Relaxed point defects in ZrTiAl (P63/mmc)

Each is one defect in a periodic cell, named by the atoms that it adds and removes. Nearby atoms may have rearranged, and its site needn't be the most stable one. Unless it was free, the lattice is the bulk crystal's, which may come from another functional.

One interstitial O atom (Al24OTi24Zr24), relaxed in r2SCAN with the lattice free:
73
Lattice="4.6822 8.1098 0 4.6959 -8.1178 0.0003 -0.0005 0.0003 -17.5761" pbc="T T T"
Ti 4.681 -5.399 -16.151
Al 2.407 1.321 -16.181
Al 4.711 -2.712 -16.119
Ti 2.359 -1.368 -16.14
Ti 7.051 -1.361 -16.108
Al 7.051 1.341 -16.119
Ti 4.711 2.706 -16.14
Al 4.691 5.408 -16.097
Zr 4.685 0.005 -14.663
Zr 0.047 0.057 -14.654
O 1.184 2.027 -14.654
Zr 2.321 3.996 -14.654
Zr 2.378 -4.07 -14.645
Ti 4.704 -2.697 -13.168
Al 2.352 -1.353 -13.189
Al 7.054 -1.363 -13.211
Ti 2.382 1.335 -13.157
Ti 7.035 1.339 -13.168
Al 4.695 2.704 -13.189
Ti 4.695 5.406 -13.199
Al 4.657 -5.385 -13.127
Zr 4.719 -0.015 -11.71
Zr 2.373 4.068 -11.711
Zr 7.014 4.067 -11.713
Zr 4.693 8.086 -11.711
Ti 4.71 -5.416 -10.255
Al 4.701 -2.713 -10.254
Ti 2.363 -1.355 -10.251
Ti 7.048 -1.359 -10.258
Al 7.047 1.351 -10.254
Ti 4.702 2.696 -10.251
Al 2.358 1.349 -10.247
Al 4.698 5.404 -10.25
Zr 2.354 -4.056 -8.789
Zr 0.006 -0.01 -8.795
Zr 4.708 -0.008 -8.789
Zr 2.358 4.065 -8.795
Al 4.709 -5.415 -7.33
Ti 4.704 -2.711 -7.329
Al 2.36 -1.355 -7.329
Al 7.049 -1.36 -7.326
Ti 2.356 1.35 -7.337
Ti 7.046 1.346 -7.329
Al 4.7 2.699 -7.329
Ti 4.699 5.404 -7.318
Zr 2.364 -4.062 -5.865
Zr 0.017 0.005 -5.866
Zr 4.7 -0.003 -5.866
Zr 2.351 4.047 -5.866
Ti 4.707 -5.414 -4.395
Al 4.704 -2.71 -4.403
Ti 2.36 -1.354 -4.403
Ti 7.047 -1.359 -4.414
Al 7.046 1.346 -4.403
Al 2.355 1.35 -4.402
Ti 4.7 2.699 -4.403
Al 4.697 5.405 -4.405
Zr 2.356 -4.057 -2.943
Zr 0.01 -0.012 -2.938
Zr 4.71 -0.009 -2.943
Zr 2.362 4.063 -2.938
Al 4.706 -5.414 -1.485
Ti 4.701 -2.71 -1.481
Al 2.363 -1.352 -1.478
Al 7.048 -1.359 -1.482
Ti 7.044 1.349 -1.481
Ti 2.354 1.351 -1.476
Al 4.699 2.694 -1.478
Ti 4.698 5.404 -1.473
Zr 2.345 -4.05 -0.022
Zr 4.732 -0.022 -0.019
Zr 2.357 4.077 -0.021
Zr 4.677 8.095 -0.021
